Relaxed surfaces of RbTe2La7As2Al4Si4 (R-3m)

Miller indices refer to the conventional cell with roughly a = 4.3 Å, c = 102.2 Å. A slab's termination, or an adsorbate's site, needn't be the most stable one. Unless it was free, the lattice is the bulk crystal's, which may come from another functional.

A (0001) slab with Rb beyond the crystal's formula (Al4As2La7Rb2Si4Te2), relaxed in r2SCAN+rVV10:
21
Lattice="4.2974 0 0 -2.1487 3.7217 0 0 0 49.8615" pbc="T T F"
Rb 0 0 8.164
Te 2.149 1.241 10.521
La 0 2.481 12.572
As 0 0 14.294
La 2.149 1.241 16.094
Si 0 2.481 18.291
Al 0 0 18.356
La 2.149 1.241 20.556
Al 0 2.481 22.721
Si 0 0 22.755
La 2.149 1.241 24.931
Al 0 0 27.14
Si 0 2.481 27.106
La 2.149 1.241 29.305
Al 0 2.481 31.505
Si 0 0 31.57
La 2.149 1.241 33.768
As 0 2.481 35.568
La 0 0 37.29
Te 2.149 1.241 39.34
Rb 0 2.481 41.698

A (0001) slab with La2Rb2Te4 beyond the crystal's formula (Al8As4La16Rb4Si8Te8), relaxed in r2SCAN+rVV10:
48
Lattice="4.2974 0 0 0 7.4434 0 0 0 58.9177" pbc="T T F"
La 0 7.294 8.465
Te 2.149 1.498 9.74
Te 0 4.838 9.896
Rb 0 2.477 12.531
Rb 2.149 6.208 12.452
Te 2.149 3.727 15.038
Te 0 7.436 15.035
La 2.149 1.24 17.007
La 0 4.962 17.013
As 0 2.479 18.808
As 2.149 6.203 18.809
La 0 0 20.577
La 2.149 3.721 20.576
Si 2.149 1.241 22.79
Si 0 4.963 22.79
Al 0 2.481 22.886
Al 2.149 6.203 22.885
La 0 0 25.079
La 2.149 3.722 25.079
Al 2.149 1.241 27.244
Al 0 4.963 27.245
Si 0 2.48 27.287
Si 2.149 6.202 27.287
La 0 0 29.459
La 2.149 3.722 29.459
Si 2.149 1.242 31.631
Si 0 4.963 31.631
Al 0 2.481 31.674
Al 2.149 6.202 31.673
La 0 -0.001 33.839
La 2.149 3.721 33.839
Al 2.149 1.241 36.032
Al 0 4.962 36.033
Si 0 2.48 36.128
Si 2.149 6.202 36.128
La 0 0.001 38.342
La 2.149 3.722 38.341
As 2.149 1.243 40.11
As 0 4.962 40.109
La 0 2.482 41.91
La 2.149 6.203 41.904
Te 2.149 3.729 43.882
Te 0 7.438 43.88
Rb 2.149 1.245 46.387
Rb 0 4.957 46.466
Te 2.149 6.327 49.021
Te 0 2.224 49.178
La 2.149 3.871 50.453

A (0001) slab with Al6As2La6RbSi6Te2 beyond the crystal's formula (Al10As4La13Rb2Si10Te4), relaxed in r2SCAN+rVV10:
43
Lattice="4.2974 0 0 -2.1487 3.7217 0 0 0 88.2449" pbc="T T F"
Si 0.037 1.032 9.985
Al 0.037 3.52 10.145
Al 2.186 3.553 12.222
Si 0.037 2.311 12.528
La 2.186 1.166 14.563
Al 0.038 2.394 16.69
Si 2.187 3.634 16.866
La 2.187 1.155 19.034
As 0.038 2.396 20.806
La 2.187 3.637 22.61
Te 2.187 1.157 24.579
Rb 0.04 2.401 27.137
Te 2.19 3.645 29.7
La 2.19 1.165 31.668
As 0.042 2.406 33.474
La 2.19 3.647 35.238
Si 2.191 1.167 37.458
Al 0.042 2.407 37.55
La -2.107 3.649 39.745
Al 2.191 1.168 41.911
Si 0.042 2.409 41.952
La -2.106 3.65 44.124
Si 2.191 1.17 46.296
Al 0.043 2.41 46.337
La -2.106 3.651 48.503
Al 2.192 1.171 50.698
Si 0.043 2.412 50.789
La -2.105 3.653 53.009
As 2.192 1.172 54.773
La 0.044 2.413 56.579
Te -2.105 3.654 58.546
Rb 2.193 1.175 61.108
Te 0.046 2.418 63.665
La -2.103 3.658 65.634
As 2.194 1.178 67.438
La 0.046 2.419 69.209
Si -2.101 3.659 71.378
Al 2.196 1.178 71.553
La 0.036 2.426 73.68
Si 2.267 1.138 75.714
Al -2.032 3.62 76.02
Al 1.218 1.744 78.096
Si 3.372 0.5 78.255

A (0001) slab with Al4La3Si4 beyond the crystal's formula (Al8As2La10RbSi8Te2), relaxed in r2SCAN+rVV10:
31
Lattice="4.2974 0 0 -2.1487 3.7217 0 0 0 63.1928" pbc="T T F"
Al 2.149 1.241 7.845
Si 0 0 8.133
La 0 2.481 10.236
Al 0 0 12.389
Si 2.149 1.241 12.401
La 0 2.481 14.61
Si 0 0 16.799
Al 2.149 1.241 16.796
La 0 2.481 18.986
Al 0 0 21.178
Si 2.149 1.241 21.274
La 0 2.481 23.494
As 0 0 25.259
La 2.149 1.241 27.066
Te 0 2.481 29.034
Rb 0 0 31.596
Te 2.149 1.241 34.159
La 0 2.481 36.127
As 0 0 37.933
La 2.149 1.241 39.699
Si 0 2.481 41.919
Al 0 0 42.015
La 2.149 1.241 44.207
Si 0 0 46.394
Al 0 2.481 46.397
La 2.149 1.241 48.583
Al 0 0 50.803
Si 0 2.481 50.791
La 2.149 1.241 52.957
Si 0 0 55.06
Al 0 2.481 55.348

A (0001) slab with Al2LaSi2 beyond the crystal's formula (Al6As2La8RbSi6Te2), relaxed in r2SCAN+rVV10:
25
Lattice="4.2974 0 0 -2.1487 3.7217 0 0 0 54.2834" pbc="T T F"
Al 0 2.481 7.77
Si 0 0 8.054
La 2.149 1.241 10.163
Al 0 0 12.324
Si 0 2.481 12.323
La 2.149 1.241 14.54
Al 0 2.481 16.713
Si 0 0 16.834
La 2.149 1.241 19.041
As 0 2.481 20.806
La 0 0 22.613
Te 2.149 1.241 24.58
Rb 0 2.481 27.142
Te 0 0 29.703
La 2.149 1.241 31.67
As 0 2.481 33.477
La 0 0 35.242
Si 2.149 1.241 37.45
Al 0 2.481 37.571
La 0 0 39.743
Al 2.149 1.241 41.959
Si 0 2.481 41.96
La 0 0 44.12
Si 2.149 1.241 46.229
Al 0 2.481 46.513
